Relaxed structures from a DFT study of gaseous MoCl(CO)5; name: pentacarbonylchloromolybdenum

They can include metastable forms and fragments. An ion may have rearranged or come apart. Learned potentials proposed many of the starting structures.

The neutral form of MoCl(CO)5 (5 C, 1 Cl, 1 Mo and 5 O atoms, doublet), relaxed in ωB97X-D3(BJ):
12
pbc="F F F"
Mo 0.057 0.085 0.151
Cl 0.794 1.216 2.149
C 1.38 -1.464 0.599
O 2.118 -2.289 0.83
C -1.535 -0.69 1.251
O -2.413 -1.081 1.847
C -0.567 -0.87 -1.531
O -0.917 -1.407 -2.474
C -1.233 1.684 -0.209
O -1.952 2.54 -0.383
C 1.684 0.92 -0.851
O 2.584 1.356 -1.38

The cation of MoCl(CO)5 (5 C, 1 Cl, 1 Mo and 5 O atoms, charge +1, triplet), relaxed in ωB97X-D3(BJ):
12
pbc="F F F"
Mo 0.074 0.112 0.199
Cl 0.767 1.179 2.091
C 1.342 -1.537 0.684
O 2.015 -2.389 0.963
C -1.512 -0.783 1.315
O -2.334 -1.24 1.925
C -0.598 -0.913 -1.615
O -0.939 -1.438 -2.544
C -1.18 1.781 -0.253
O -1.827 2.672 -0.466
C 1.672 1.03 -0.88
O 2.52 1.527 -1.42

The anion of MoCl(CO)5 (5 C, 1 Cl, 1 Mo and 5 O atoms, charge -1, singlet), relaxed in ωB97X-D3(BJ):
12
pbc="F F F"
Mo 0.066 0.101 0.183
Cl 0.83 1.268 2.333
C 1.23 -1.511 0.655
O 1.866 -2.434 0.883
C -1.497 -0.741 1.196
O -2.384 -1.237 1.722
C -0.515 -0.785 -1.444
O -0.864 -1.317 -2.418
C -1.095 1.721 -0.273
O -1.756 2.608 -0.564
C 1.63 0.939 -0.832
O 2.49 1.386 -1.441
